Relaxed structures: Fm-3m Au(111) on P-4m2 Si3Ge(210) [diamond structure (310)]

13 cells of Au(111) on 2 of Si3Ge(210), with [13-4] along [1-21]; the film is strained by +4.9% and −4.7% in the plane and +0.0% along its normal. The learned potential PET-MAD placed the film on the substrate, for up to three pairs of terminations. DFT then relaxed up to 6 Å on each side of the interface, with the rest of the substrate held and the rest of the film rigid, and the same atoms of each slab alone.

The interface (Au65Ge26H12Si78), relaxed in r2SCAN+rVV10:
181
Lattice="5.496 8.6493 0 -5.496 8.6493 0 0 0 48" pbc="T T F"
H -3.017 12.359 6.718
H 2.479 12.359 6.718
H -1.47 5.462 7.151
H -1.47 14.111 7.151
H 0.542 6.645 7.605
H 0.542 15.294 7.605
H 1.049 2.549 7.689
H 1.049 11.198 7.689
Si -2.503 4.599 7.788
H -0.571 9.408 7.8
H 4.925 9.408 7.8
Si -2.503 13.249 7.788
H -1.957 8.232 8.49
H 3.539 8.232 8.49
Ge 0.106 1.83 8.643
Ge 0.106 10.479 8.643
Si 1.391 6.06 8.684
Si 1.391 14.709 8.684
Si -1.403 3.449 9.517
Si -1.403 12.098 9.517
Si -2.807 7.753 9.612
Si 2.689 7.753 9.612
Ge 0 5.164 10.397
Si -4.101 9.532 10.404
Si 1.395 9.532 10.404
Ge 0 13.814 10.397
Si -1.398 6.901 11.279
Si 4.098 6.901 11.279
Si -2.747 11.25 11.256
Si 2.749 11.25 11.256
Si 1.411 4.33 12.13
Ge -0.011 8.652 12.125
Ge 5.485 8.652 12.125
Si 1.411 12.979 12.13
Si -2.745 6.053 13.004
Si 2.752 6.053 13.004
Si -1.411 10.383 12.991
Si 4.085 10.383 12.991
Ge 0 3.46 13.859
Si -4.095 7.784 13.859
Si 1.401 7.784 13.859
Ge 0 12.109 13.859
Si -1.401 5.19 14.724
Si -2.748 9.514 14.724
Si 2.748 9.514 14.724
Si -1.401 13.839 14.724
Si 1.401 2.595 15.589
Ge 0 6.919 15.589
Si 1.401 11.244 15.589
Ge 0 15.569 15.589
Si -2.748 4.325 16.453
Si 2.748 4.325 16.453
Si -1.401 8.649 16.453
Si 4.095 8.649 16.453
Ge 0 1.73 17.319
Si 1.401 6.055 17.319
Ge 0 10.379 17.319
Si 1.401 14.704 17.319
Si -1.401 3.46 18.183
Si -2.748 7.784 18.183
Si 2.748 7.784 18.183
Si -1.401 12.109 18.183
Ge 0 5.19 19.048
Si -4.095 9.514 19.048
Si 1.401 9.514 19.048
Ge 0 13.839 19.048
Si -1.401 6.919 19.913
Si 4.095 6.919 19.913
Si -2.748 11.244 19.913
Si 2.748 11.244 19.913
Ge 0 0 20.778
Si 1.401 4.325 20.778
Ge 0 8.649 20.778
Si 1.401 12.974 20.778
Si -2.748 6.055 21.643
Si 2.748 6.055 21.643
Si -1.401 10.379 21.643
Si 4.095 10.379 21.643
Ge 0 3.46 22.508
Si -4.095 7.784 22.508
Si 1.401 7.784 22.508
Ge 0 12.109 22.508
Si -1.401 5.19 23.373
Si -2.748 9.514 23.373
Si 2.748 9.514 23.373
Si -1.401 13.839 23.373
Si 1.401 2.595 24.238
Ge 0 6.919 24.238
Si 1.401 11.244 24.238
Ge 0 15.569 24.238
Si 2.732 4.344 25.103
Si 4.091 8.635 25.124
Si -1.365 8.665 25.084
Si 2.71 12.999 25.054
Ge -0.007 1.732 25.973
Si 1.383 6.062 26.014
Ge 0.011 10.401 26.006
Si 1.383 14.697 26.002
Si -1.423 3.523 26.737
Si -2.675 7.745 26.784
Si -1.409 12.158 26.834
Si 2.762 7.765 26.887
Si -3.975 9.482 27.599
Ge -0.053 5.195 27.736
Si 1.478 9.545 27.712
Ge -0.023 13.855 27.788
Si -2.79 11.278 28.512
Si 2.758 11.375 28.504
Si -1.428 6.937 28.615
Si 4.066 6.929 28.686
Ge -5.451 8.693 29.255
Ge 0.088 8.636 29.427
Si 0.896 3.826 29.473
Si 1.341 12.955 29.554
Si -0.865 2.183 29.82
Si -1.457 10.33 30.175
Au -3.038 6.359 30.271
Au 3.53 6.316 30.929
Au 0.636 11.06 31.215
Au 1.593 8.281 31.412
Au 1.116 5.127 31.474
Au 0.29 16.59 31.616
Au -0.846 7.116 31.842
Au -2.745 9.126 31.782
Au 3.291 10.376 31.804
Au -2.064 12.091 31.802
Au 0.521 13.74 31.776
Au 0.591 2.326 31.902
Au -1.646 4.422 31.869
Au 2.787 5.996 33.691
Au 3.538 8.626 33.977
Au 1.452 10.679 33.97
Au -0.162 5.402 34.096
Au -2.418 7.345 34.093
Au 0.704 8.021 34.087
Au -4.479 9.333 34.124
Au -1.381 9.988 34.076
Au -0.631 12.673 34.132
Au 2.235 13.355 34.091
Au 0.123 15.34 34.073
Au -1.099 2.721 34.188
Au 1.928 3.38 34.158
Au -0.593 1.073 36.442
Au 0.252 3.734 36.442
Au -1.861 5.73 36.442
Au 1.098 6.396 36.442
Au 4.057 7.061 36.442
Au -3.975 7.726 36.442
Au -1.016 8.392 36.442
Au 1.944 9.057 36.442
Au -3.13 10.387 36.442
Au -0.17 11.053 36.442
Au 2.789 11.718 36.442
Au -2.284 13.049 36.442
Au 0.675 13.714 36.442
Au 0.712 2.131 38.813
Au -1.402 4.127 38.813
Au 1.557 4.793 38.813
Au -3.516 6.123 38.813
Au -0.556 6.789 38.813
Au 2.403 7.454 38.813
Au -2.67 8.785 38.813
Au 0.289 9.45 38.813
Au 3.249 10.115 38.813
Au -1.825 11.446 38.813
Au 1.135 12.111 38.813
Au -0.979 14.107 38.813
Au -0.133 16.769 38.813
Au -0.929 2.522 41.239
Au -0.083 5.184 41.239
Au 2.876 5.849 41.239
Au -2.197 7.18 41.239
Au 0.762 7.845 41.239
Au 3.722 8.51 41.239
Au -4.311 9.176 41.239
Au -1.352 9.841 41.239
Au 1.608 10.506 41.239
Au -3.465 11.837 41.239
Au -0.506 12.502 41.239
Au 2.453 13.168 41.239
Au 0.34 15.164 41.239

The strained slab of Fm-3m Au(111) alone (Au65), relaxed in r2SCAN+rVV10:
65
Lattice="5.496 8.6493 0 -5.496 8.6493 0 0 0 23.04" pbc="T T F"
Au 0.563 2.325 6.774
Au -1.551 4.322 6.774
Au 1.408 4.987 6.774
Au -3.666 6.317 6.774
Au -0.706 6.983 6.774
Au 2.253 7.649 6.774
Au 5.213 8.313 6.774
Au -2.82 8.978 6.774
Au 0.139 9.644 6.774
Au 3.1 10.309 6.774
Au -1.974 11.64 6.774
Au 0.985 12.305 6.775
Au -1.13 14.301 6.774
Au -1.058 2.701 9.168
Au 1.901 3.367 9.168
Au -0.213 5.362 9.167
Au 2.746 6.028 9.168
Au -2.327 7.359 9.168
Au 0.632 8.024 9.168
Au 3.593 8.689 9.167
Au -4.441 9.354 9.168
Au -1.481 10.02 9.168
Au 1.479 10.685 9.168
Au -0.636 12.681 9.168
Au 2.324 13.346 9.168
Au 0.21 15.342 9.167
Au -0.577 1.091 11.516
Au 0.269 3.752 11.516
Au -1.845 5.748 11.516
Au 1.114 6.413 11.516
Au 4.074 7.079 11.516
Au -3.959 7.744 11.516
Au -1 8.409 11.516
Au 1.96 9.075 11.516
Au -3.113 10.405 11.516
Au -0.154 11.071 11.516
Au 2.805 11.736 11.516
Au -2.268 13.067 11.516
Au 0.691 13.732 11.516
Au 0.728 2.149 13.886
Au -1.386 4.145 13.886
Au 1.574 4.811 13.886
Au -3.499 6.141 13.886
Au -0.54 6.807 13.886
Au 2.419 7.472 13.886
Au -2.654 8.803 13.886
Au 0.305 9.468 13.886
Au 3.265 10.133 13.886
Au -1.808 11.464 13.886
Au 1.151 12.129 13.886
Au -0.963 14.125 13.886
Au -0.117 16.787 13.886
Au -0.913 2.54 16.313
Au -0.067 5.202 16.313
Au 2.892 5.867 16.313
Au -2.181 7.198 16.313
Au 0.779 7.863 16.313
Au 3.738 8.528 16.313
Au -4.295 9.194 16.313
Au -1.335 9.859 16.313
Au 1.624 10.524 16.313
Au -3.449 11.855 16.313
Au -0.49 12.52 16.313
Au 2.47 13.185 16.313
Au 0.356 15.182 16.313
